Relaxed structures: amorphous SiO2/HfO2 with an oxide layer of 50% Ce and 50% La

Each slab has the added oxide between SiO2 below and HfO2 above. Learned potentials melted, quenched and relaxed it. DFT then relaxed only its middle, for up to 12 steps.

A slab (Ce4Hf24La4O110Si24), relaxed in r2SCAN:
166
Lattice="10.5 0 0 0 10.5 0 0 0 30" pbc="T T F"
O 8.393 4.509 5.378
O 8.244 7.063 5.368
O 7.973 9.884 5.452
O 0.347 5.81 5.589
O 7.394 2.097 5.72
O 5.726 4.216 5.853
O 3.001 4.612 5.882
Si 9.213 5.822 5.904
O 9.852 1.128 6.056
Si 8.248 0.815 6.228
Si 7.237 3.66 6.156
Si 8.273 8.459 6.209
O 0.649 3.451 6.299
Si 1.443 4.853 6.392
O 4.195 2.248 6.489
Si 4.308 3.884 6.576
O 9.821 8.393 6.646
Si 0.405 1.994 6.936
O 1.873 1.411 7.187
O 9.158 5.789 7.531
O 1.326 9.439 7.456
Si 3.43 1.327 7.576
O 7.431 8.527 7.624
O 3.8 10.243 7.681
O 7.784 0.582 7.782
O 7.485 3.846 7.769
O 1.698 5.361 7.923
Si 0.031 8.687 8.049
O 4.382 4.26 8.18
O 3.086 7.684 8.243
O 10.147 2.132 8.332
Si 2.68 9.255 8.304
Si 8.338 4.94 8.627
Si 7.905 9.722 8.663
Si 1.965 6.646 8.862
O 0.535 7.417 8.919
O 3.798 1.893 9.049
O 9.495 9.501 8.993
O 1.755 3.51 9.447
Si 3.264 4.176 9.447
Si 0.22 2.981 9.574
O 9.6 4.181 9.551
O 2.174 9.96 9.754
O 7.52 5.564 9.89
O 2.872 5.801 9.96
O 7.147 9.449 10.012
O 5.289 0.627 10.329
O 0.449 1.719 10.633
Si 4.303 1.91 10.707
O 4.121 3.613 10.688
Si 1.62 0.566 10.868
Si 6.268 10.157 11.167
O 2.929 1.332 11.47
O 7.446 3.394 11.46
Si 7.605 5.044 11.486
La 4.373 7.082 11.716
O 7.367 0.694 11.915
O 5.559 9.036 12.03
O 0.982 10.257 12.113
O 5.18 2.12 12.213
O 9.03 5.425 12.161
O 2.424 8.053 12.226
Si 6.781 2.191 12.305
O 6.386 5.677 12.347
Si 1.643 9.102 13.121
O 0.889 5.739 13.502
Si 9.813 5.455 13.609
O 3.918 6.007 13.695
O 0.198 8.709 13.794
Ce 9.367 0.617 13.896
O 7.306 2.287 13.854
La 3.18 1.638 14.227
O 0.64 1.496 14.336
O 9.509 4.037 14.347
O 2.548 9.778 14.288
O 9.1 6.664 14.488
O 5.047 3.156 14.625
O 8.376 9.228 14.617
Ce 5.695 5.301 14.663
Si 9.592 8.16 14.876
O 5.633 0.573 15.002
O 2.049 3.493 15.038
Hf 2.283 5.531 14.987
Si 6.176 2.08 15.08
O 9.087 1.621 15.678
Hf 0.127 3.157 15.738
O 4.108 5.133 16.108
O 6.079 6.776 16.143
O 2.163 7.109 16.189
O 0.59 5.092 16.293
O 10.262 8.369 16.333
La 6.215 9.254 16.397
O 6.697 2.6 16.497
O 3.374 1.192 16.637
La 2.269 9.436 16.746
O 8.084 10.224 17.077
Hf 8.168 1.784 17.593
O 9.828 2.945 17.693
Hf 4.824 6.024 17.764
Hf 0.911 6.348 17.836
O 0.591 0.387 17.883
O 4.481 8.041 17.998
O 5.734 0.416 18.263
Hf 4.13 1.748 18.381
O 4.749 3.801 18.418
Ce 9.544 9.284 18.376
O 9.523 7.036 18.513
O 2.89 5.956 18.568
O 1.505 8.198 18.622
O 6.619 5.805 18.807
O 0.782 4.653 19.042
O 7.704 3.348 19.054
O 3.09 10.443 19.134
O 8.29 0.798 19.379
O 2.561 2.527 19.456
Hf 1.349 0.837 19.628
O 7.59 8.78 19.589
Hf 9.616 3.657 19.739
Hf 6.04 4.037 19.922
Hf 8.014 6.802 19.911
Ce 3.322 8.068 19.936
Hf 6.535 0.06 20.041
Hf 2.584 4.608 20.133
O 5.392 2.08 20.312
O 0.172 9.777 20.305
O 4.537 5.561 20.408
O 0.126 2.157 20.574
O 9.319 5.412 20.615
O 5.109 9.13 20.76
O 1.669 6.095 21.055
O 6.823 6.41 21.525
O 9.061 7.623 21.662
O 8.556 3.355 21.859
O 3.451 3.92 22.031
O 6.082 0.538 22.14
O 5.979 3.985 22.149
Hf 9.876 9.45 22.105
O 3.468 0.54 22.191
O 8.789 0.643 22.168
O 3.518 7.39 22.155
O 0.697 4.013 22.374
Hf 0.027 6.009 22.356
Hf 4.958 2.267 22.526
Hf 10.126 2.211 22.633
Hf 5.064 5.8 22.556
O 0.769 0.354 22.698
O 0.79 7.957 22.904
Hf 4.865 9.479 22.869
Hf 7.64 7.221 23.228
O 5.664 7.748 23.358
Hf 7.551 3.913 23.552
O 8.943 5.646 23.564
Hf 7.419 0.6 23.705
Hf 2.245 4.016 23.676
O 8.379 9.121 23.667
Hf 2.344 0.736 23.837
Hf 2.485 7.362 23.813
O 6.312 2.352 24.035
O 3.591 2.337 24.067
O 3.67 5.628 24.075
O 6.513 5.587 24.054
O 1.215 5.771 24.117
O 1.114 2.345 24.239
O 8.787 2.27 24.186
O 3.046 9.317 24.262
O 5.802 10.157 24.444

A slab (Ce4Hf24La4O110Si24), relaxed in r2SCAN:
166
Lattice="10.5 0 0 0 10.5 0 0 0 30" pbc="T T F"
O 4.413 2.258 5.448
O 3.94 5.146 5.498
O 2.058 3.404 5.637
O 4.41 7.723 5.752
O 5.436 10.142 5.839
O 2.868 0.084 5.909
O 1.858 6.798 5.907
Si 3.628 3.621 5.982
O 9.622 7.086 5.956
O 0.536 1.276 6.146
O 7.02 7.79 6.114
Si 4.308 0.776 6.197
Si 3.434 6.524 6.234
O 0.703 9.109 6.327
Si 5.616 8.594 6.403
O 10.113 3.799 6.478
Si 0.883 2.815 6.566
O 7.891 5.193 6.587
Si 0.564 7.515 6.584
Si 1.424 10.497 6.645
Si 8.194 6.815 6.708
O 8.135 2.381 7.299
Si 8.693 3.921 7.251
O 3.928 3.719 7.571
O 4.317 1.161 7.788
O 3.536 6.479 7.844
O 5.439 8.671 8.02
O 1.507 2.741 8.082
O 0.491 7.145 8.18
O 1.609 0.13 8.267
O 6.822 0.281 8.316
O 8.406 7.182 8.288
Si 4.563 2.6 8.525
Si 7.302 1.797 8.583
O 6.127 2.892 8.623
O 8.848 4.271 8.812
Si 1.221 1.483 9.069
Si 9.74 7.282 9.227
Si 6.03 9.64 9.17
O 10.14 1.517 9.3
Si 3.413 6.39 9.474
O 9.787 8.746 9.931
O 4.08 2.771 10.017
O 2.794 7.845 9.981
O 7.799 1.695 10.131
O 2.368 5.262 10.118
O 7.07 8.898 10.138
O 4.876 10.239 10.146
O 4.885 6.075 10.153
Si 8.832 4.693 10.36
O 9.7 6.1 10.361
O 1.895 1.637 10.552
Si 9.316 1.798 10.658
O 7.323 5.024 10.804
O 9.446 3.361 11.15
Si 3.195 2.336 11.258
Si 5.958 5.726 11.368
Si 9.916 9.362 11.43
Si 2.371 8.134 11.54
O 9.738 0.499 11.582
Si 7.059 8.614 11.714
Si 4.582 10.24 11.741
Si 2.081 5.152 11.751
O 0.896 8.821 11.874
O 6.44 7.176 11.981
O 4.024 1.225 12.14
O 2.938 3.684 12.153
O 2.548 6.679 12.212
O 3.464 9.167 12.151
O 8.585 8.809 12.275
O 6.036 9.754 12.435
O 5.375 4.842 12.55
O 0.763 4.915 12.592
Hf 4.517 3.98 14.211
O 3.25 5.796 14.499
O 5.543 2.468 14.834
La 1.036 4.867 14.905
O 6.596 7.22 14.902
Ce 6.609 9.323 15.02
O 0.299 2.571 15.221
O 2.872 3.25 15.188
O 4.503 8.809 15.397
Hf 4.514 6.754 15.623
O 9.877 6.955 15.666
O 5.309 4.916 15.826
O 1.871 10.184 15.911
Hf 1.929 1.667 16.058
O 8.454 9.576 16.258
Ce 8.126 6.066 16.374
O 6.115 0.103 16.561
O 7.604 4.029 16.706
La 9.299 2.508 16.944
La 0.18 8.841 16.936
O 10.13 4.79 17.035
La 5.576 2.739 17.075
O 3.615 1.342 17.205
O 3.354 6.956 17.211
O 6.486 7.741 17.446
Ce 3.771 9.714 17.372
O 0.931 1.826 17.776
Hf 7.382 9.67 18.096
O 8.079 1.053 18.461
O 9.158 8.844 18.67
O 1.905 9.626 18.677
O 4.95 4.967 18.78
O 8.4 6.247 18.756
O 5.412 10.157 18.847
O 1.667 4.442 18.983
Hf 10.233 5.091 19.048
Hf 3.004 5.978 19.045
Hf 6.184 6.612 19.188
O 1.39 7.132 19.313
O 9.568 3.304 19.433
O 4.434 7.707 19.63
Ce 1.516 2.179 19.895
O 6.666 3.028 20.01
O 7.009 8.328 20.103
O 3.544 2.7 20.158
Hf 8.255 1.861 20.305
Hf 8.989 7.715 20.405
Hf 1.737 8.77 20.505
Hf 5.253 9.389 20.635
Hf 5.043 3.951 20.671
O 10.312 1.144 20.766
O 10.056 6.027 20.846
O 6.854 0.404 20.926
O 3.502 5.497 20.915
O 6.562 5.675 20.884
O 3.338 10.077 20.924
O 10.396 8.939 20.979
O 1.581 2.077 22.485
O 5.082 2.075 22.482
O 8.583 2.075 22.483
O 1.581 7.328 22.492
O 5.081 7.326 22.487
O 8.586 7.325 22.49
O 1.584 4.802 22.684
O 5.082 4.801 22.683
O 8.585 4.8 22.682
O 5.084 10.049 22.679
O 8.588 10.048 22.682
O 1.584 10.05 22.682
Hf 3.334 0.664 22.967
Hf 6.836 0.663 22.967
Hf 10.335 0.664 22.969
Hf 3.333 5.916 22.975
Hf 6.835 5.914 22.973
Hf 10.334 5.916 22.976
Hf 1.583 3.328 24.07
Hf 5.083 3.326 24.068
Hf 8.584 3.326 24.069
Hf 1.584 8.581 24.075
Hf 5.084 8.579 24.071
Hf 8.586 8.578 24.073
O 3.336 2.034 24.438
O 6.834 2.034 24.436
O 10.331 2.032 24.441
O 3.339 7.285 24.447
O 6.831 7.286 24.442
O 3.332 4.474 24.498
O 6.834 4.474 24.496
O 10.334 4.473 24.498
O 10.332 7.283 24.451
O 3.333 9.727 24.495
O 6.835 9.726 24.494
O 10.336 9.725 24.498

A slab (Ce4Hf24La4O110Si24), relaxed in r2SCAN:
166
Lattice="10.5 0 0 0 10.5 0 0 0 30" pbc="T T F"
O 0.461 9.756 5.377
O 0.655 1.933 5.483
O 9.621 7.134 5.572
O 3.019 0.403 5.81
O 9.746 4.379 5.876
Si 1.363 0.512 5.987
Si 9.87 8.713 6.071
O 8.379 9.39 6.061
Si 10.28 2.947 6.467
Si 9.252 5.818 6.52
O 5.738 10.232 6.49
O 7.651 5.815 6.926
O 3.642 8.702 6.928
Si 4.124 10.233 6.867
O 8.962 2.128 7.005
O 4.944 6.432 7.004
Si 7.14 9.61 7.118
O 2.16 6.698 7.467
O 0.056 8.493 7.524
O 1.25 0.537 7.603
Si 3.674 7.267 7.639
Si 6.43 6.566 7.718
O 0.745 3.134 7.783
O 6.796 8.162 7.781
O 10.139 5.967 7.877
Si 0.728 7.141 8.119
O 7.773 0.113 8.231
O 4.055 0.388 8.361
Si 8.644 1.46 8.457
Si 0.999 1.764 8.64
O 10.099 1.158 9.187
O 6.143 5.999 9.24
O 3.961 7.389 9.234
O 2.21 2.018 9.602
Si 3.584 1.143 9.708
O 0.793 7.459 9.675
O 8.021 2.255 9.765
Si 4.79 6.265 10.113
O 4.664 2.244 10.155
O 3.926 4.893 10.268
La 9.706 8.823 10.521
O 3.125 0.013 10.751
Si 4.513 3.587 11.084
Si 8.524 1.905 11.33
O 9.116 0.396 11.437
O 5.276 6.851 11.531
O 7.659 8.287 11.507
O 5.239 9.398 11.634
O 5.896 4.037 11.693
O 9.627 2.999 11.965
Si 6.16 8.123 12.01
Si 3.74 9.822 12.064
O 3.487 3.111 12.295
O 7.415 1.843 12.506
O 2.766 8.607 12.533
O 0.061 8.73 12.65
O 3.854 0.343 13.291
Si 1.417 8.415 13.428
Si 10.159 2.882 13.519
Si 2.808 3.431 13.716
O 1.185 3.455 13.666
La 6.537 3.574 13.73
O 6.215 8.149 13.672
La 8.485 10.309 13.692
O 7.244 5.705 13.946
O 1.493 6.9 14.049
O 10.075 1.412 14.122
O 3.298 4.962 14.089
O 9.268 3.864 14.547
Si 7.21 7.157 14.524
O 1.52 9.477 14.697
O 6.407 0.57 14.77
O 8.611 7.973 14.801
O 3.238 2.495 14.983
Si 2.448 6.008 14.987
Ce 4.537 0.286 15.275
O 3.378 7.009 15.902
O 6.716 7.219 16.099
O 7.307 3.367 16.163
Si 8.856 3.865 16.151
O 1.668 5.143 16.164
Si 0.825 9.571 16.158
O 9.749 10.04 16.296
O 0.656 8.011 16.666
La 1.54 2.73 16.756
O 5.162 5.017 16.762
O 9.714 2.706 16.928
O 1.751 0.113 17.015
O 9.058 5.275 16.978
Ce 8.754 7.976 17.019
O 5.102 1.495 17.08
Hf 4.969 6.97 17.061
O 4.996 9.174 17.066
Hf 5.848 3.377 17.588
Ce 1.613 6.494 18.005
O 7.596 9.69 18.012
Ce 9.068 0.796 18.446
Hf 5.654 10.451 18.446
O 2.527 8.427 18.64
O 7.517 6.918 18.724
O 6.983 1.676 18.769
O 4.085 3.431 18.835
O 3.987 6.419 18.807
O 0.768 1.77 18.851
O 10.197 7.078 18.89
O 7.158 4.197 18.974
O 0.498 4.554 18.974
O 10.425 9.682 19.054
O 3.76 0.51 19.161
Hf 8.972 5.283 19.16
Hf 1.826 10.399 19.21
O 5.427 8.894 19.902
Hf 3.996 4.981 20.319
Hf 3.546 8.004 20.409
Hf 3.876 2.094 20.473
Hf 7.236 2.752 20.527
Hf 0.541 2.998 20.464
Hf 7.066 7.787 20.456
O 8.982 1.371 20.624
O 9.102 3.835 20.59
Hf 10.288 8.254 20.577
O 2.419 3.722 20.743
O 8.551 9.084 20.71
O 2.39 6.368 20.818
O 1.98 1.222 20.935
O 5.634 1.156 20.934
O 8.93 6.506 20.936
O 1.83 9.078 20.855
O 5.379 3.684 20.973
O 5.374 6.49 20.977
O 0.257 2.378 22.576
O 3.754 2.379 22.574
O 7.256 2.38 22.574
O 0.259 7.63 22.57
O 3.757 7.629 22.572
O 7.26 7.631 22.571
O 0.254 5.102 22.77
O 3.757 5.103 22.769
O 7.255 5.102 22.769
O 0.256 10.351 22.77
O 3.756 10.352 22.767
O 7.258 10.354 22.768
Hf 2.006 0.966 23.058
Hf 5.507 0.967 23.056
Hf 9.008 0.967 23.059
Hf 2.006 6.216 23.054
Hf 5.506 6.218 23.055
Hf 9.004 6.216 23.056
Hf 0.255 3.63 24.16
Hf 3.756 3.63 24.159
Hf 7.254 3.63 24.158
Hf 0.256 8.878 24.157
Hf 3.756 8.88 24.156
Hf 7.257 8.881 24.156
O 2.006 2.334 24.531
O 5.505 2.334 24.529
O 9.007 2.335 24.531
O 2.006 7.584 24.525
O 5.508 7.586 24.526
O 9.007 7.585 24.527
O 2.006 4.776 24.581
O 5.506 4.776 24.583
O 9.002 4.776 24.584
O 2.007 10.025 24.584
O 5.506 10.026 24.581
O 9.006 10.027 24.585

A slab (Ce4Hf24La4O110Si24), relaxed in r2SCAN:
166
Lattice="10.5 0 0 0 10.5 0 0 0 30" pbc="T T F"
O 3.448 8.718 5.461
O 0.634 7.739 5.615
O 6.03 9.548 5.59
O 8.596 8.468 5.949
O 4.009 0.845 6.057
O 7.993 0.663 6.222
Si 2.166 7.961 6.186
Si 4.506 9.771 6.172
O 9.42 3.087 6.34
O 9.349 5.873 6.432
O 2.666 6.396 6.413
Si 7.485 9.611 6.363
O 3.148 3.468 6.524
Si 9.773 7.464 6.505
O 10.472 0.589 6.606
Si 9.185 1.55 6.9
Si 3.411 1.947 7.12
Si 9.834 4.478 7.146
Si 2.521 4.906 7.121
O 0.948 4.583 7.295
O 1.863 9.152 7.301
Si 1.078 0.036 7.662
O 2.069 1.305 7.778
O 4.611 9.432 7.77
O 7.209 9.273 7.926
O 10.144 7.732 8.082
O 4.399 2.02 8.417
O 8.902 1.745 8.5
O 3.348 5.159 8.478
O 9.188 4.302 8.634
Si 5.838 8.989 8.724
O 0.243 10.16 9.002
O 5.655 7.423 9.113
Si 9.993 8.742 9.385
Si 9.476 2.941 9.458
Si 5.228 1.375 9.686
O 6.676 1.978 9.879
O 0.494 2.621 9.894
O 5.614 10.181 9.853
Si 3.181 5.172 10.106
O 7.236 5.36 10.14
O 8.626 9.14 10.11
Si 5.986 6.367 10.325
O 0.341 7.89 10.421
O 2.732 3.697 10.64
O 4.733 5.35 10.588
O 2.333 6.356 10.796
O 8.694 3.13 10.855
O 4.443 1.762 11.037
Si 1.562 2.602 11.134
La 7.849 0.467 11.205
Si 7.98 4.532 11.337
O 2.032 1.042 11.357
Si 1.419 7.516 11.507
O 6.256 7.223 11.649
O 9.189 5.435 11.901
O 2.264 8.852 11.853
O 1.043 3.213 12.52
Ce 4.794 3.288 12.454
O 6.98 4.086 12.515
Si 2.411 10.366 12.458
O 0.582 6.998 12.808
O 6.554 9.452 12.897
Si 6.805 7.819 13.032
O 3.946 10.327 13.008
O 9.185 0.909 13.107
Si 9.61 6.381 13.152
O 6.081 1.446 13.34
O 3.687 4.992 13.279
O 8.393 7.508 13.273
O 1.308 0.089 13.633
Si 5.438 10.466 13.654
O 3.522 2.404 14.008
Si 10.338 0.594 14.195
O 5.884 7.331 14.251
La 8.097 2.932 14.533
O 9.765 5.477 14.488
Ce 1.779 3.532 14.561
Hf 4.364 5.998 14.892
O 0.096 2.065 14.956
O 5.892 4.462 15.171
O 5.434 10.133 15.232
O 9.945 10.141 15.428
O 2.746 7.044 15.49
O 3.462 4.439 15.873
O 6.829 1.944 16.047
Ce 4.831 2.094 16.041
O 7.89 6.706 16.409
Ce 6.684 8.435 16.526
O 8.352 4.13 16.574
Hf 9.755 5.595 16.611
O 2.525 2.251 16.701
O 0.886 4.413 16.697
O 5.24 6.685 16.761
Hf 6.573 4.995 17
Si 2.172 7.46 16.956
La 0.835 0.396 17.119
O 0.534 7.25 17.075
O 2.678 8.988 17.333
Hf 2.607 4.113 17.653
O 5.12 3.611 17.854
O 4.793 1.036 17.993
O 2.829 6.274 18.04
O 7.93 8.851 18.18
O 9.285 5.795 18.587
O 5.446 8.677 18.576
O 10.436 1.826 18.817
O 0.207 9.345 18.754
O 6.239 5.777 18.879
Hf 9.509 7.742 18.991
Hf 3.926 10.062 18.975
Hf 4.585 6.927 19.096
O 7.47 2.804 19.465
O 2.677 3.342 19.488
O 2.293 0.5 19.615
Hf 5.534 2.405 19.557
O 3.078 8.385 19.89
Hf 8.984 1.713 20.217
Hf 1.336 2.211 20.337
Hf 6.79 9.004 20.316
O 7.92 0.104 20.37
O 8.083 7.526 20.434
Hf 1.306 9.187 20.416
O 5.131 0.291 20.508
La 7.764 5.136 20.49
O 0.16 7.565 20.68
O 10.194 3.419 20.833
O 5.293 3.8 20.825
O 5.36 7.413 20.844
O 0.109 0.443 20.947
O 1.314 2.076 22.476
O 6.563 2.066 22.477
O 1.316 5.564 22.471
O 6.565 5.568 22.474
O 1.316 9.067 22.476
O 6.566 9.062 22.477
O 4.038 2.065 22.67
O 9.286 2.07 22.668
O 4.04 5.565 22.667
O 9.289 5.568 22.664
O 4.04 9.065 22.668
O 9.291 9.071 22.67
Hf 5.155 0.315 22.961
Hf 10.404 0.321 22.96
Hf 5.155 3.817 22.96
Hf 10.407 3.819 22.958
Hf 5.158 7.315 22.96
Hf 10.407 7.317 22.955
Hf 2.57 2.067 24.059
Hf 7.82 2.067 24.06
Hf 2.571 5.565 24.056
Hf 7.823 5.566 24.058
Hf 2.571 9.064 24.058
Hf 7.821 9.065 24.059
O 1.277 0.323 24.43
O 6.527 0.316 24.43
O 1.278 3.823 24.433
O 6.53 3.82 24.43
O 1.279 7.316 24.427
O 6.53 7.317 24.434
O 3.717 0.314 24.483
O 8.968 0.319 24.485
O 3.72 3.816 24.484
O 8.971 3.818 24.483
O 3.72 7.315 24.484
O 8.971 7.316 24.48

A slab (Ce4Hf24La4O110Si24), relaxed in r2SCAN:
166
Lattice="10.5 0 0 0 10.5 0 0 0 30" pbc="T T F"
O 0.962 0.732 5.532
O 6.463 9.793 5.479
O 8.982 10.395 5.54
O 8.366 7.775 5.717
O 3.79 0.089 5.761
O 9.45 2.54 5.781
O 7.145 3.904 5.86
Si 9.97 1.032 6.14
O 9.337 5.275 6.09
Si 7.912 9.303 6.058
O 4.889 5.607 6.163
O 4.597 8.189 6.207
Si 5.062 9.721 6.317
Si 2.286 0.317 6.396
O 4.737 3.018 6.403
Si 8.681 3.822 6.428
Si 5.747 4.28 6.595
Si 9.066 6.73 6.772
Si 4.341 6.861 7.068
O 0.046 7.358 7.102
O 1.889 9.407 7.108
O 2.49 1.681 7.27
O 2.732 6.909 7.413
Si 3.699 2.698 7.593
Si 1.471 7.931 7.665
O 7.829 9.237 7.692
O 9.979 0.842 7.756
O 5.452 10.163 7.856
O 8.748 3.639 8.047
O 8.011 6.479 8.031
O 3.157 4.156 8.133
O 6.177 4.528 8.145
O 5.326 6.929 8.377
Si 6.807 9.943 8.746
O 4.516 2.015 8.811
O 0.675 4.201 8.772
Si 6.609 5.971 8.752
O 7.647 0.808 9.117
Si 9.277 0.794 9.209
Si 9.745 3.657 9.306
O 1.161 8.163 9.253
Si 2.139 4.134 9.422
O 9.755 2.165 9.962
O 9.754 9.953 9.965
O 6.451 9.187 10.1
O 2.46 2.762 10.238
Si 3.829 1.883 10.293
O 7.038 6.071 10.309
O 9.266 4.689 10.439
Si 0.059 8.58 10.383
O 2.149 5.263 10.544
O 9.412 7.393 10.532
O 3.439 0.374 10.614
O 3.721 7.18 10.595
Si 8.577 6.069 10.894
Ce 4.44 9.045 10.93
O 4.842 2.402 11.466
Si 3.237 5.958 11.53
O 4.556 4.987 11.674
O 0.716 8.876 11.8
Si 5.215 3.694 12.357
O 6.83 3.857 12.448
O 8.431 5.92 12.524
O 2.664 6.354 12.945
O 4.692 8.576 12.937
Si 7.868 4.651 13.407
La 10.217 9.616 13.697
O 4.697 3.546 13.892
O 1.28 0.942 14.014
O 8.814 3.653 14.243
La 6.289 7.626 14.262
O 0.521 7.596 14.535
Ce 0.476 2.606 14.677
O 7.166 5.409 14.677
La 2.99 7.712 14.689
O 9.236 1.056 14.797
O 8.33 8.499 14.802
O 0.579 4.807 14.864
O 4.587 5.998 15.084
Si 4.649 4.405 15.271
Si 0.446 6.282 15.476
O 4.936 8.793 15.763
O 3.221 3.895 15.982
O 5.743 3.921 16.388
O 9.54 6.326 16.396
Ce 8.072 4.364 16.462
O 1.674 6.567 16.521
Hf 8.898 0.931 16.707
Hf 8.565 8.248 16.753
O 10.445 2.333 16.891
O 10.146 9.718 16.919
O 7.515 9.956 17.02
O 7.527 2.377 17.192
O 6.925 7.263 17.523
Si 3.268 3.721 17.567
Ce 5.374 9.512 17.715
O 3.896 2.312 18.07
O 1.853 4.016 18.29
O 3.644 10.344 18.274
O 7.016 4.591 18.533
O 4.282 4.703 18.495
Hf 5.938 2.789 18.557
O 9.603 4.288 18.586
La 0.613 6.223 18.602
O 4.402 7.65 18.631
O 9.44 7.994 18.658
O 9.285 0.962 18.882
Hf 5.756 6.203 18.901
Hf 0.2 9.743 18.921
O 6.094 0.891 19.045
O 1.435 0.782 19.149
Hf 0.377 2.582 19.061
O 1.605 8.43 19.317
Hf 3.386 1.036 19.912
O 7.1 9.376 20.149
O 7.247 2.741 20.223
Hf 8.415 4.46 20.227
Hf 7.837 0.756 20.293
O 2.118 6.061 20.31
O 7.175 6.293 20.311
Hf 3.262 7.863 20.262
O 1.991 2.743 20.424
Hf 3.14 4.362 20.358
Hf 8.377 7.895 20.365
O 4.572 2.743 20.579
O 9.796 2.873 20.734
O 4.599 6.137 20.716
O 9.693 6.15 20.719
O 9.695 9.65 20.72
O 4.08 9.718 20.742
O 3.304 0.939 22.374
O 8.557 0.945 22.36
O 3.305 4.428 22.381
O 8.557 4.44 22.36
O 3.307 7.926 22.374
O 8.56 7.938 22.358
O 0.582 0.941 22.57
O 5.828 0.94 22.558
O 0.583 4.439 22.573
O 5.83 4.439 22.564
O 0.586 7.941 22.565
O 5.831 7.937 22.554
Hf 9.968 6.191 22.848
Hf 9.969 9.69 22.849
Hf 4.71 2.688 22.86
Hf 9.967 2.691 22.852
Hf 4.713 6.187 22.859
Hf 4.714 9.687 22.851
Hf 7.298 0.941 23.943
Hf 7.302 4.441 23.945
Hf 7.301 7.94 23.94
Hf 2.05 0.936 23.961
Hf 2.048 4.436 23.965
Hf 2.05 7.936 23.959
O 3.341 2.681 24.338
O 8.589 2.694 24.317
O 3.34 6.185 24.333
O 8.589 6.194 24.312
O 3.341 9.682 24.322
O 8.589 9.691 24.31
O 0.898 2.688 24.389
O 6.149 2.69 24.379
O 0.897 6.191 24.385
O 6.15 6.194 24.379
O 0.899 9.688 24.387
O 6.15 9.69 24.373
